Relaxed structures from a DFT study of one Y atom on free-standing monolayer h-BN with a four-atom hole (one N and its three neighbours) whose 6 rim atoms are replaced by O

They can include metastable forms and reference structures, such as a clean host or a free molecule. Learned potentials proposed many of the starting structures, and made any amorphous part.

A slab (B33N29O6Y, net moment 1 μB), relaxed in r2SCAN+rVV10:
69
Lattice="14.9964 0 0 -7.4982 12.9873 0 0 0 14" pbc="T T F"
O 6.114 10.769 6.626
O 4.883 12.901 6.627
B 11.258 0.659 6.849
B 6.198 9.423 6.848
N 11.293 2.129 6.883
B 10.016 2.861 6.941
B 7.484 7.247 6.94
N 7.489 8.719 6.883
O -1.199 2.224 7.032
N 8.749 2.157 6.991
B 7.487 2.876 7.012
B 12.523 2.869 6.962
N 7.484 4.323 6.981
N 9.994 4.314 6.95
N 12.497 4.314 6.996
B 6.233 5.049 7.011
B 8.736 5.046 6.96
B 11.236 5.04 6.976
N 6.24 6.501 6.989
N 8.731 6.501 6.95
N 11.233 6.488 6.998
B 9.981 7.214 6.976
N 9.983 8.668 6.997
B 8.745 9.414 6.963
O -6.173 10.84 7.034
B 3.703 0.668 7.116
B 6.235 0.714 7.109
B 8.751 0.71 7.079
N 3.665 2.118 7.106
O 1.17 2.237 7.111
N 6.218 2.155 7.064
B -0.011 2.949 7.079
B 2.428 2.877 7.114
B 4.952 2.861 7.078
N 2.473 4.316 7.118
N 4.974 4.31 7.063
N -0.015 4.362 7.085
B 3.734 5.046 7.106
B -1.27 5.066 7.058
B 1.243 5.071 7.12
N -1.265 6.496 7.089
N 1.242 6.5 7.15
N 3.739 6.487 7.133
B -2.514 7.209 7.06
B -0.01 7.218 7.144
B 4.988 7.227 7.076
N -2.506 8.647 7.091
N 4.988 8.662 7.086
B -3.748 9.357 7.061
B -1.254 9.373 7.146
N -3.73 10.797 7.089
B -4.951 11.506 7.082
B -2.487 11.531 7.124
O -4.978 12.885 7.113
N -2.525 12.974 7.122
N -0.013 12.985 7.136
N 2.496 12.979 7.089
B 2.496 7.224 7.169
N -0.01 8.654 7.181
N 2.491 8.658 7.214
B 1.245 9.379 7.218
B 3.741 9.4 7.223
N -1.25 10.815 7.153
N 1.243 10.818 7.216
B 0.004 11.54 7.172
B 2.511 11.53 7.225
Y 7.132 12.778 7.189
N 3.739 10.819 7.35
B 5.032 11.565 7.374

A slab (B33N29O6Y, net moment 1 μB), relaxed in r2SCAN+rVV10:
69
Lattice="14.9964 0 0 -7.4982 12.9873 0 0 0 14" pbc="T T F"
O -6.154 10.806 6.72
O -4.938 12.912 6.72
B 3.714 0.67 6.836
N 3.684 2.134 6.828
N 7.492 8.729 6.828
B 8.774 9.435 6.835
O 1.181 2.235 6.917
N 6.231 2.163 6.899
N 8.762 2.162 6.939
B 2.452 2.878 6.871
B 4.963 2.867 6.861
B 7.494 2.883 6.906
B 10.029 2.867 6.944
B -0.005 2.959 6.943
N 2.484 4.321 6.889
N 4.986 4.32 6.86
N 7.496 4.33 6.882
N 10.006 4.316 6.938
N -0.002 4.37 6.947
B 3.744 5.046 6.876
B 1.254 5.072 6.931
B 6.244 5.052 6.867
B 8.748 5.055 6.905
N 3.748 6.493 6.89
N 6.25 6.508 6.86
N 8.74 6.509 6.897
B 2.498 7.215 6.933
B 5 7.221 6.877
B 7.496 7.255 6.861
N 4.997 8.674 6.891
B 3.732 9.364 6.934
B 6.231 9.423 6.873
O 6.152 10.846 6.919
B 4.932 11.511 6.946
N 7.496 0.004 7
B 6.231 0.717 6.97
B 8.748 0.72 6.972
B 11.279 0.675 6.964
N 11.316 2.124 6.958
O -1.185 2.242 6.955
B 12.552 2.881 6.962
N -2.489 4.322 6.971
B 11.248 5.05 6.969
B -1.259 5.075 6.973
N -1.256 6.505 6.999
N 1.249 6.503 6.954
N 11.242 6.493 6.997
B -2.509 7.225 7.022
B -0.005 7.223 6.996
B 9.992 7.231 6.968
N -5.004 8.67 6.997
N -0.004 8.659 7.026
N 2.491 8.653 6.956
B 1.24 9.379 6.998
N 1.236 10.822 7.003
N 3.712 10.803 6.951
B -0.014 11.547 7.025
B 2.473 11.539 6.977
Y -7.29 12.866 7.018
O 4.964 12.892 6.958
N -2.513 12.984 6.999
N 2.511 12.981 6.974
N -2.501 8.659 7.066
B -3.747 9.393 7.097
B -1.256 9.382 7.064
N -1.252 10.823 7.068
B -2.51 11.534 7.099
N -3.734 10.813 7.215
B -5.005 11.547 7.28

A slab (B33N29O6Y, net moment 1 μB), relaxed in r2SCAN+rVV10:
69
Lattice="14.9964 0 0 -7.4982 12.9873 0 0 0 14" pbc="T T F"
O 1.162 2.228 6.946
B 2.453 2.88 6.889
N 2.482 4.328 6.949
Y 0.072 0.036 6.981
N 7.5 0 6.984
B 6.236 0.712 6.992
B 8.752 0.72 6.985
B 11.278 0.681 6.98
N 3.672 2.123 6.993
N 11.313 2.124 6.976
O -1.193 2.241 6.963
N 6.226 2.158 7.001
N 8.76 2.161 6.986
B 4.952 2.86 6.988
B 7.488 2.879 6.992
B 10.024 2.867 6.979
B 12.547 2.885 6.966
B -0.003 2.965 6.963
N -2.491 4.322 6.97
N 4.981 4.315 6.971
N 7.492 4.326 6.984
N 10.003 4.315 6.98
N -0.004 4.372 6.954
B 3.735 5.046 6.973
B 6.237 5.046 6.978
B 8.743 5.048 6.983
B 11.248 5.046 6.981
B -1.256 5.072 6.962
B 1.26 5.074 6.965
N -1.254 6.503 6.969
N 1.252 6.507 6.967
N 3.75 6.497 6.972
N 6.251 6.507 6.979
N 8.738 6.506 6.984
N 11.242 6.491 6.979
B -2.504 7.214 6.976
B 0.001 7.221 6.968
B 2.501 7.217 6.966
B 4.999 7.221 6.974
B 7.495 7.249 6.986
B 9.994 7.219 6.979
N -5.001 8.669 6.99
N -2.494 8.651 6.981
N 0.001 8.66 6.972
N 2.495 8.656 6.97
N 5.002 8.677 6.977
N 7.495 8.735 6.988
B -3.735 9.365 6.995
B -1.245 9.379 6.979
B 1.247 9.379 6.972
B 3.736 9.366 6.978
B 6.229 9.427 6.98
B 8.771 9.423 7.001
O -6.155 10.832 7.007
N -3.715 10.798 7.006
N -1.238 10.819 6.981
N 1.245 10.822 6.975
N 3.717 10.805 6.975
O 6.156 10.85 6.981
B -4.934 11.503 7.002
B -2.475 11.543 6.992
B 0.002 11.545 6.983
B 2.48 11.54 6.972
B 4.934 11.507 6.977
O -4.993 12.879 7.032
O 4.976 12.894 6.978
N -2.51 12.973 7.02
N 2.517 12.982 6.978
B 3.718 0.685 7.111

A slab (B33N29O6Y, net moment 1 μB), relaxed in r2SCAN+rVV10:
69
Lattice="14.9964 0 0 -7.4982 12.9873 0 0 0 14" pbc="T T F"
O 6.154 10.804 6.72
O 4.938 12.911 6.721
B 11.283 0.669 6.839
N 11.313 2.132 6.835
N 7.505 8.728 6.831
B 6.223 9.433 6.838
O -1.18 2.233 6.93
N 6.235 2.16 6.943
N 8.766 2.161 6.903
B 7.503 2.881 6.911
B 10.034 2.865 6.868
B 12.545 2.876 6.883
N -2.483 4.319 6.902
N 4.991 4.315 6.947
N 7.501 4.328 6.889
N 10.011 4.318 6.869
B 11.253 5.044 6.886
B -1.253 5.07 6.945
B 6.249 5.053 6.913
B 8.753 5.051 6.875
N -3.747 6.492 6.898
N 6.257 6.507 6.904
N 8.747 6.507 6.867
B -2.498 7.213 6.94
B 9.997 7.219 6.882
B 7.501 7.253 6.866
N -4.996 8.673 6.893
B -3.731 9.363 6.935
B 8.766 9.422 6.874
O -6.152 10.844 6.918
N -3.711 10.801 6.949
B -4.931 11.509 6.945
N 7.501 0.002 6.999
B 3.718 0.673 6.966
B 6.249 0.719 6.973
B 8.766 0.715 6.971
N 3.681 2.123 6.965
O 1.186 2.24 6.97
B 2.445 2.879 6.974
B 4.968 2.865 6.951
B 0.006 2.958 6.957
N 2.49 4.32 6.985
N 0.003 4.368 6.963
B 3.75 5.048 6.98
B 1.259 5.073 6.987
N -1.249 6.501 6.964
N 1.257 6.503 7.011
N 3.755 6.491 7.006
B 0.005 7.221 7.005
B 2.51 7.223 7.031
B 5.005 7.229 6.975
N -2.49 8.651 6.958
N 0.004 8.658 7.031
N 5.004 8.669 7
B -1.239 9.377 7
N -1.235 10.82 7.002
B -2.472 11.537 6.976
B 0.014 11.545 7.025
O -4.963 12.89 6.958
Y 7.289 12.865 7.024
N -2.51 12.979 6.974
N 2.514 12.982 6.998
N 2.501 8.657 7.071
B 1.256 9.381 7.067
B 3.747 9.391 7.1
N 1.252 10.821 7.068
B 2.511 11.533 7.098
N 3.735 10.812 7.215
B 5.005 11.545 7.28

A slab (B33N29O6), relaxed in r2SCAN+rVV10:
68
Lattice="14.9964 0 0 -7.4982 12.9873 0 0 0 14" pbc="T T F"
N 7.494 0.004 0.012
B 3.708 0.67 0.009
B 6.239 0.722 0.01
B 8.749 0.722 0.013
B 11.279 0.67 0.014
N 3.68 2.129 0.015
N 11.307 2.129 0.011
N 6.229 2.164 0.012
N 8.759 2.164 0.01
O -1.206 2.259 0.013
O 1.197 2.259 0.021
B -0.004 2.927 0.019
B 2.431 2.882 0.022
B 4.956 2.865 0.017
B 7.494 2.885 0.012
B 10.032 2.865 0.01
B 12.557 2.883 0.012
N -2.496 4.33 0.012
N 2.487 4.33 0.03
N 4.985 4.319 0.024
N 7.494 4.331 0.014
N 10.003 4.319 0.009
N -0.004 4.362 0.024
B 3.741 5.048 0.031
B 11.247 5.048 0.01
B -1.256 5.067 0.019
B 1.247 5.067 0.03
B 6.242 5.054 0.021
B 8.746 5.054 0.011
N -1.255 6.504 0.02
N 1.247 6.503 0.033
N 3.746 6.494 0.036
N 6.25 6.51 0.024
N 8.738 6.51 0.01
N 11.241 6.494 0.009
B -2.505 7.216 0.014
B -0.004 7.221 0.027
B 2.496 7.216 0.036
B 4.996 7.222 0.032
B 9.992 7.222 0.008
B 7.494 7.261 0.016
N -5 8.667 0.008
N -2.497 8.655 0.015
N -0.004 8.66 0.026
N 2.489 8.655 0.035
N 4.991 8.667 0.032
N 7.494 8.734 0.015
B -3.741 9.372 0.011
B -1.251 9.38 0.019
B 1.242 9.38 0.029
B 3.733 9.372 0.033
B 6.217 9.44 0.024
B 8.771 9.44 0.008
O -6.149 10.82 0.004
N -3.726 10.809 0.013
N -1.246 10.821 0.016
N 1.238 10.821 0.023
N 3.717 10.809 0.028
O 6.14 10.82 0.024
B -4.969 11.526 0.006
B -2.49 11.54 0.012
B -0.004 11.547 0.016
B 2.481 11.54 0.023
B 4.961 11.526 0.022
O -4.947 12.901 0.004
O 4.938 12.901 0.016
N -2.509 12.982 0.009
N 2.5 12.982 0.016
